Relaxed surfaces of LaBeGe (P63/mmc)

Miller indices refer to the conventional cell with roughly a = 4.1 Å, c = 8.4 Å. A slab's termination, or an adsorbate's site, needn't be the most stable one. Unless it was free, the lattice is the bulk crystal's, which may come from another functional.

A (10-12) slab (6 Be, 6 Ge and 6 La atoms), relaxed in RPBE:
18
Lattice="4.079 0 0 0 11.3892 0 0 0 22.105" pbc="T T F"
Ge 0 6.827 7.979
Be 2.04 1.126 8.142
La 2.04 9.172 8.214
La 0 3.588 8.383
Ge 0 0.282 8.65
Be 2.04 6.086 8.84
Be 0 10.22 10.536
Ge 2.04 4.51 10.646
La 2.04 1.312 11.053
La 0 7.006 11.053
Ge 2.04 9.503 11.459
Be 0 3.793 11.569
Be 2.04 7.927 13.265
Ge 0 2.342 13.455
La 0 10.425 13.722
La 2.04 4.841 13.891
Be 2.04 1.498 13.963
Ge 0 7.186 14.126

A (10-12) slab with C added as an adsorbate (12 Be, 1 C, 12 Ge and 12 La atoms), relaxed in RPBE with the first 20 atoms held:
37
Lattice="8.1581 0 0 0 11.3892 0 0 0 22.105" pbc="T T F"
Ge 0 6.827 6.729
Ge 4.079 6.827 6.729
Be 2.04 1.126 6.892
Be 6.119 1.126 6.892
La 2.04 9.172 6.964
La 6.119 9.172 6.964
La 0 3.588 7.133
La 4.079 3.588 7.133
Ge 0 0.282 7.4
Ge 4.079 0.282 7.4
Be 2.04 6.086 7.59
Be 6.119 6.086 7.59
Be 0 10.22 9.286
Be 4.079 10.22 9.286
Ge 2.04 4.51 9.396
Ge 6.119 4.51 9.396
La 2.04 1.312 9.803
La 6.119 1.312 9.803
La 0 7.006 9.803
La 4.079 7.006 9.803
Ge 2.04 9.44 10.127
Ge 6.119 9.477 10.151
Be 4.086 3.788 10.289
Be 8.151 3.788 10.289
Be 2.04 7.909 11.997
Be 6.119 7.909 11.996
Ge 4.098 2.455 12.203
Ge 8.139 2.455 12.203
La 0.031 10.435 12.584
La 4.048 10.435 12.584
Be 6.119 1.733 12.712
La 2.04 4.832 12.664
La 6.119 4.89 12.694
Be 2.04 1.57 12.886
Ge 0.01 7.149 12.866
Ge 4.07 7.149 12.866
C 2.04 11.329 13.052

A (10-12) slab with C added as an adsorbate (12 Be, 1 C, 12 Ge and 12 La atoms), relaxed in RPBE with the first 20 atoms held:
37
Lattice="8.1581 0 0 0 11.3892 0 0 0 22.105" pbc="T T F"
Ge 0 6.827 6.729
Ge 4.079 6.827 6.729
Be 2.04 1.126 6.892
Be 6.119 1.126 6.892
La 2.04 9.172 6.964
La 6.119 9.172 6.964
La 0 3.588 7.133
La 4.079 3.588 7.133
Ge 0 0.282 7.4
Ge 4.079 0.282 7.4
Be 2.04 6.086 7.59
Be 6.119 6.086 7.59
Be 0 10.22 9.286
Be 4.079 10.22 9.286
Ge 2.04 4.51 9.396
Ge 6.119 4.51 9.396
La 2.04 1.312 9.803
La 6.119 1.312 9.803
La 0 7.006 9.803
La 4.079 7.006 9.803
Ge 6.119 9.463 10.129
Ge 2.04 9.553 10.214
Be 0.019 3.743 10.342
Be 4.06 3.742 10.342
Be 6.118 7.832 11.994
Ge 0.058 2.215 12.216
Ge 4.023 2.215 12.215
C 2.039 10.413 12.243
Be 2.039 8.419 12.305
Be 2.039 0.808 12.551
La 6.119 4.808 12.606
La 4.361 10.351 12.61
La 7.876 10.351 12.611
Be 6.119 1.623 12.703
La 2.04 4.815 12.68
Ge 0.012 7.161 12.877
Ge 4.066 7.161 12.877

A (10-12) slab with C added as an adsorbate (12 Be, 1 C, 12 Ge and 12 La atoms), relaxed in RPBE with the first 20 atoms held:
37
Lattice="8.1581 0 0 0 11.3892 0 0 0 22.105" pbc="T T F"
Ge 0 6.827 6.729
Ge 4.079 6.827 6.729
Be 2.04 1.126 6.892
Be 6.119 1.126 6.892
La 2.04 9.172 6.964
La 6.119 9.172 6.964
La 0 3.588 7.133
La 4.079 3.588 7.133
Ge 0 0.282 7.4
Ge 4.079 0.282 7.4
Be 2.04 6.086 7.59
Be 6.119 6.086 7.59
Be 0 10.22 9.286
Be 4.079 10.22 9.286
Ge 2.04 4.51 9.396
Ge 6.119 4.51 9.396
La 2.04 1.312 9.803
La 6.119 1.312 9.803
La 0 7.006 9.803
La 4.079 7.006 9.803
Ge 2.026 9.422 10.1
Ge 6.101 9.499 10.169
Be 0.02 3.725 10.317
Be 4.095 3.84 10.3
Be 2.048 7.973 11.984
Be 6.12 7.955 11.973
Ge 4.312 2.576 12.203
Ge 0.161 2.279 12.286
C 1.623 0.525 12.383
La 3.812 10.641 12.416
La 2.092 4.957 12.644
La 8.029 10.382 12.558
La 6.16 4.983 12.713
Be 6.222 1.606 12.763
Be 2.353 1.891 12.908
Ge 0.031 7.189 12.86
Ge 4.101 7.288 12.889

A (10-12) slab with C added as an adsorbate (12 Be, 1 C, 12 Ge and 12 La atoms), relaxed in RPBE with the first 20 atoms held:
37
Lattice="8.1581 0 0 0 11.3892 0 0 0 22.105" pbc="T T F"
Ge 0 6.827 6.729
Ge 4.079 6.827 6.729
Be 2.04 1.126 6.892
Be 6.119 1.126 6.892
La 2.04 9.172 6.964
La 6.119 9.172 6.964
La 0 3.588 7.133
La 4.079 3.588 7.133
Ge 0 0.282 7.4
Ge 4.079 0.282 7.4
Be 2.04 6.086 7.59
Be 6.119 6.086 7.59
Be 0 10.22 9.286
Be 4.079 10.22 9.286
Ge 2.04 4.51 9.396
Ge 6.119 4.51 9.396
La 2.04 1.312 9.803
La 6.119 1.312 9.803
La 0 7.006 9.803
La 4.079 7.006 9.803
Ge 6.118 9.483 10.166
Be 0.002 3.766 10.319
Be 4.077 3.765 10.32
Ge 2.039 9.567 10.355
Be 6.118 7.837 12.002
C 2.038 10.97 11.951
Be 2.04 7.829 12.077
Ge 4.083 2.346 12.227
Ge 8.155 2.347 12.226
Be 2.04 1.213 12.543
La 6.119 4.798 12.637
La 4.216 10.4 12.574
La 8.021 10.399 12.573
Be 6.119 1.568 12.71
La 2.04 4.727 12.686
Ge 0.001 7.092 12.888
Ge 4.078 7.091 12.888
